Relaxed structures from a DFT study of F on O's site in SnO (P4/nmm)

They can include metastable forms, forms that only their symmetry keeps from distorting, and reference structures, such as a clean host or a free molecule. Many lattices were held, and may come from another functional. Learned potentials proposed many of the starting structures, and made any amorphous part.

A supercell with the defect (1 F, 59 O and 60 Sn atoms, charge +1), relaxed in r2SCAN:
120
Lattice="-3.8079 -7.6159 9.8774 7.6159 3.8079 9.8774 -7.6159 11.4238 0" pbc="T T T"
Sn -2.811 4.763 1.152
Sn -6.663 8.584 1.155
Sn -0.956 -0.952 3.793
Sn -0.947 2.846 3.783
Sn -4.765 2.86 3.798
Sn -4.761 6.662 3.797
Sn -0.947 6.661 3.771
Sn -4.757 10.47 3.78
O -0.954 -2.852 4.949
O -2.865 -0.952 4.945
O -4.762 0.959 4.93
O 0.955 2.848 4.947
O -2.859 2.859 4.934
O -0.945 4.753 4.927
O -6.663 6.665 4.948
O -2.851 6.656 4.929
O -4.753 8.562 4.935
O -0.951 8.569 4.917
O -6.659 10.468 4.934
O -2.852 10.473 4.936
O -4.753 12.372 4.936
O -0.953 0.947 4.951
O -4.757 4.763 4.956
Sn -2.86 -2.855 6.102
Sn 0.957 0.943 6.096
Sn -2.86 0.95 6.096
Sn -6.665 4.763 6.11
Sn -2.847 4.756 6.082
Sn 0.953 4.756 6.08
Sn -6.661 8.57 6.095
Sn -2.846 8.565 6.081
Sn -2.858 12.375 6.082
Sn -0.96 -0.952 8.715
Sn -4.753 -0.944 8.708
Sn -0.941 2.796 8.723
Sn -8.57 2.862 8.722
Sn -4.757 2.852 8.722
Sn 2.855 2.854 8.724
Sn -0.943 6.513 8.677
Sn -8.576 6.657 8.709
Sn -4.763 6.654 8.72
Sn 2.852 6.669 8.714
Sn -4.756 10.465 8.716
Sn -0.958 10.624 8.677
Sn -0.963 14.338 8.723
O -2.853 -4.766 9.875
O -4.751 -2.861 9.858
O -0.963 -2.854 9.86
O -6.655 -0.951 9.867
O 0.953 -0.96 9.861
O -2.861 -0.949 9.876
O -8.583 0.937 9.88
O -0.949 0.938 9.9
O 2.888 0.919 9.868
O -4.761 0.954 9.871
O -2.853 2.848 9.877
O 0.974 2.825 9.892
O -10.473 2.865 9.875
O -6.663 2.857 9.878
O 4.736 2.883 9.893
O -0.933 4.715 9.851
O -8.566 4.758 9.871
O -4.741 4.777 9.881
O 2.824 4.789 9.864
O 6.659 4.771 9.903
O -6.672 6.664 9.865
O -2.799 6.695 9.875
O 0.904 6.713 9.885
O 4.756 6.669 9.862
O -4.78 8.557 9.905
F -0.948 8.568 9.857
O 2.877 8.579 9.902
O -2.804 10.421 9.886
O 0.898 10.444 9.874
O -0.969 12.421 9.853
Sn -2.847 -6.657 11.04
Sn -2.858 -2.858 11.025
Sn 0.906 -2.861 11.031
Sn -6.656 0.949 11.029
Sn -2.864 0.943 11.039
Sn 0.965 0.926 11.039
Sn 4.752 0.962 11.039
Sn -2.854 4.745 11.032
Sn 0.963 4.748 11.037
Sn -6.669 4.763 11.028
Sn 4.746 4.782 11.038
Sn -2.988 8.56 11.076
Sn 1.085 8.576 11.074
Sn -4.762 2.859 13.649
Sn -0.956 -4.762 13.66
Sn 2.858 -0.958 13.678
Sn -0.958 -0.95 13.657
Sn -0.948 2.859 13.665
Sn 2.855 2.855 13.663
Sn -4.761 6.671 13.677
Sn -0.947 6.666 13.678
Sn -0.955 10.473 13.678
O 0.951 -4.757 14.819
O -0.96 -2.856 14.812
O 2.855 -2.858 14.837
O -2.859 -0.952 14.814
O 0.951 -0.955 14.809
O 4.759 -0.956 14.832
O 2.854 0.943 14.811
O -0.954 0.956 14.814
O -2.86 2.864 14.807
O 0.958 2.855 14.82
O -4.764 4.768 14.808
O -0.951 4.758 14.829
O -2.856 6.661 14.827
O 0.954 6.668 14.835
O -0.95 8.568 14.831
Sn 0.943 -2.851 15.974
Sn -2.86 0.955 15.959
Sn 0.952 0.95 15.967
Sn -2.858 4.759 15.963
Sn 0.958 4.757 15.979
Sn -2.852 8.568 15.989
Sn 2.861 -0.955 18.593
Sn -0.946 2.868 18.596

The perfect crystal (SnO), relaxed in r2SCAN with the lattice held:
{"group": "P-1", "cell": {"a": 3.808, "b": 6.236, "c": 9.077, "alpha": 94.67, "beta": 90.0, "gamma": 90.0}, "sites": [["O", "2i", 0.25, 0.5833, 0.4166], ["O", "2i", 0.25, 0.2499, 0.75], ["O", "2i", 0.25, 0.9166, 0.0833], ["Sn", "2i", 0.25, 0.2607, 0.5054], ["Sn", "2i", 0.2501, 0.5941, 0.1722], ["Sn", "2i", 0.2502, 0.9275, 0.8388]]}
